Relaxed crystal structures

Lu3Pd2Ga9 (Immm), relaxed in r2SCAN:
{"group": "Immm", "cell": {"a": 4.213, "b": 9.38, "c": 12.29}, "sites": [["Lu", "2a", 0, 0, 0], ["Lu", "4i", 0, 0, 0.2999], ["Pd", "4h", 0, 0.1833, 0.5], ["Ga", "2d", 0.5, 0, 0.5], ["Ga", "8l", 0, 0.2824, 0.1388], ["Ga", "8l", 0, 0.368, 0.345]]}

La3Pd4Ga7 (Immm), relaxed in r2SCAN:
{"group": "Immm", "cell": {"a": 4.519, "b": 9.427, "c": 12.819}, "sites": [["La", "2a", 0, 0, 0], ["La", "4i", 0, 0, 0.3091], ["Ga", "4h", 0, 0.2192, 0.5], ["Ga", "2d", 0.5, 0, 0.5], ["Pd", "8l", 0, 0.2744, 0.12], ["Ga", "8l", 0, 0.3537, 0.3232]]}

U3Pd2Ga9 (Immm), relaxed in r2SCAN:
{"group": "Immm", "cell": {"a": 4.299, "b": 9.671, "c": 12.564}, "sites": [["U", "2a", 0, 0, 0], ["U", "4i", 0, 0, 0.3135], ["Pd", "4h", 0, 0.202, 0.5], ["Ga", "2d", 0.5, 0, 0.5], ["Ga", "8l", 0, 0.2767, 0.1366], ["Ga", "8l", 0, 0.3694, 0.3405]]}

U3Pd2Ga9 (Immm), no spin, relaxed in r2SCAN:
{"group": "Immm", "cell": {"a": 4.224, "b": 10.082, "c": 11.741}, "sites": [["U", "2a", 0, 0, 0], ["U", "4i", 0, 0, 0.3079], ["Pd", "4h", 0, 0.1962, 0.5], ["Ga", "2d", 0.5, 0, 0.5], ["Ga", "8l", 0, 0.2794, 0.1333], ["Ga", "8l", 0, 0.3714, 0.3437]]}

Np3Pt2Ga9 (Immm), relaxed in r2SCAN:
{"group": "Immm", "cell": {"a": 4.253, "b": 9.993, "c": 12.406}, "sites": [["Np", "2a", 0, 0, 0], ["Np", "4i", 0, 0, 0.3164], ["Pt", "4h", 0, 0.223, 0.5], ["Ga", "2d", 0.5, 0, 0.5], ["Ga", "8l", 0, 0.2785, 0.1288], ["Ga", "8l", 0, 0.3718, 0.333]]}

Np3Pt3Ga8 (Immm), relaxed in r2SCAN:
{"group": "Immm", "cell": {"a": 4.272, "b": 9.877, "c": 12.296}, "sites": [["Np", "2a", 0, 0, 0], ["Np", "4i", 0, 0, 0.3139], ["Pt", "4h", 0, 0.2114, 0.5], ["Pt", "2d", 0.5, 0, 0.5], ["Ga", "8l", 0, 0.2794, 0.1285], ["Ga", "8l", 0, 0.3707, 0.3344]]}

Th3Pd2Ga9 (Immm), relaxed in r2SCAN:
{"group": "Immm", "cell": {"a": 4.315, "b": 10.14, "c": 12.437}, "sites": [["Th", "2a", 0, 0, 0], ["Th", "4i", 0, 0, 0.3223], ["Pd", "4h", 0, 0.2269, 0.5], ["Ga", "2d", 0.5, 0, 0.5], ["Ga", "8l", 0, 0.2739, 0.1282], ["Ga", "8l", 0, 0.3713, 0.3319]]}

Cm3Pd2Ga5Al4 (Immm), relaxed in r2SCAN:
{"group": "Immm", "cell": {"a": 4.25, "b": 9.996, "c": 12.345}, "sites": [["Cm", "2a", 0, 0, 0], ["Cm", "4i", 0, 0, 0.3131], ["Pd", "4h", 0, 0.2197, 0.5], ["Ga", "2d", 0.5, 0, 0.5], ["Al", "8l", 0, 0.2774, 0.1268], ["Ga", "8l", 0, 0.3703, 0.3329]]}

Th3Pd2Ga5Al4 (Immm), relaxed in r2SCAN:
{"group": "Immm", "cell": {"a": 4.325, "b": 10.281, "c": 12.291}, "sites": [["Th", "2a", 0, 0, 0], ["Th", "4i", 0, 0, 0.3187], ["Pd", "4h", 0, 0.2253, 0.5], ["Ga", "2d", 0.5, 0, 0.5], ["Al", "8l", 0, 0.2741, 0.1222], ["Ga", "8l", 0, 0.3698, 0.3303]]}

Np3Ir2Ga9 (Immm), relaxed in r2SCAN:
{"group": "Immm", "cell": {"a": 4.285, "b": 9.511, "c": 12.469}, "sites": [["Np", "2a", 0, 0, 0], ["Np", "4i", 0, 0, 0.2966], ["Ir", "4h", 0, 0.1777, 0.5], ["Ga", "2d", 0.5, 0, 0.5], ["Ga", "8l", 0, 0.2823, 0.1321], ["Ga", "8l", 0, 0.3612, 0.3455]]}

Np2IrGa8 (P4/mmm), relaxed in r2SCAN:
{"group": "P4/mmm", "cell": {"a": 4.306, "c": 11.052}, "sites": [["Np", "2g", 0, 0, 0.3084], ["Ir", "1a", 0, 0, 0], ["Ga", "2e", 0, 0.5, 0.5], ["Ga", "2h", 0.5, 0.5, 0.3035], ["Ga", "4i", 0, 0.5, 0.1225]]}

Np3Ir2Ga9 (I4/mmm), relaxed in r2SCAN:
{"group": "I4/mmm", "cell": {"a": 4.177, "c": 30.818}, "sites": [["Np", "2a", 0, 0, 0], ["Np", "4e", 0, 0, 0.3329], ["Ir", "4e", 0, 0, 0.203], ["Ga", "2b", 0, 0, 0.5], ["Ga", "8g", 0, 0.5, 0.0724], ["Ga", "4e", 0, 0, 0.1228], ["Ga", "4d", 0, 0.5, 0.25]]}

Np3Ir2Ga9 (Imm2), relaxed in r2SCAN:
{"group": "Imm2", "cell": {"a": 4.263, "b": 12.315, "c": 10.028}, "sites": [["Np", "2a", 0, 0, 0], ["Np", "4d", 0, 0.3131, -0.0004], ["Ir", "4d", 0, 0.3648, 0.3643], ["Ga", "4d", 0, 0.3445, 0.6135], ["Ga", "2a", 0, 0, 0.4834], ["Ga", "2b", 0, 0.5, 0.1819], ["Ga", "2b", 0, 0.5, 0.7919], ["Ga", "4d", 0, 0.1712, 0.2704], ["Ga", "4d", 0, 0.1535, 0.7308]]}

Np3Ir2Ga9 (C2/m), relaxed in r2SCAN:
{"group": "I2/m", "cell": {"a": 9.965, "b": 4.194, "c": 12.649, "beta": 90.33}, "sites": [["Np", "2a", 0, 0, 0], ["Np", "4i", 0.0052, 0, 0.3192], ["Ir", "4i", 0.3706, 0, 0.35], ["Ga", "4i", 0.6175, 0, 0.332], ["Ga", "2d", 0.5, 0, 0], ["Ga", "4i", 0.2126, 0, 0.5022], ["Ga", "4i", 0.2668, 0, 0.1628], ["Ga", "4i", 0.7301, 0, 0.1469]]}

Cm3Pd2Ga5Al4 (C2/m), relaxed in r2SCAN:
{"group": "I2/m", "cell": {"a": 9.989, "b": 4.229, "c": 12.623, "beta": 88.97}, "sites": [["Cm", "2a", 0, 0, 0], ["Cm", "4i", 0.0019, 0, 0.3179], ["Pd", "4i", 0.361, 0, 0.3435], ["Ga", "4i", 0.6134, 0, 0.3327], ["Ga", "2d", 0.5, 0, 0], ["Al", "4i", 0.2172, 0, 0.5033], ["Al", "4i", 0.2703, 0, 0.154], ["Ga", "4i", 0.7306, 0, 0.1439]]}

Cm3Pd2Ga5Al4 (Amm2), relaxed in r2SCAN:
{"group": "Amm2", "cell": {"a": 4.212, "b": 4.269, "c": 29.494}, "sites": [["Cm", "2a", 0, 0, 0.1235], ["Cm", "2a", 0, 0, 0.2722], ["Cm", "2a", 0, 0, 0.8597], ["Pd", "2a", 0, 0, -0.0097], ["Pd", "2b", 0.5, 0, 0.4909], ["Ga", "2b", 0.5, 0, 0.6041], ["Ga", "2b", 0.5, 0, 0.1986], ["Ga", "2a", 0, 0, 0.6976], ["Ga", "2b", 0.5, 0, 0.7627], ["Ga", "2b", 0.5, 0, 0.3769], ["Al", "2b", 0.5, 0, 0.0437], ["Al", "2a", 0, 0, 0.5436], ["Al", "2a", 0, 0, 0.4378], ["Al", "2b", 0.5, 0, 0.9381]]}
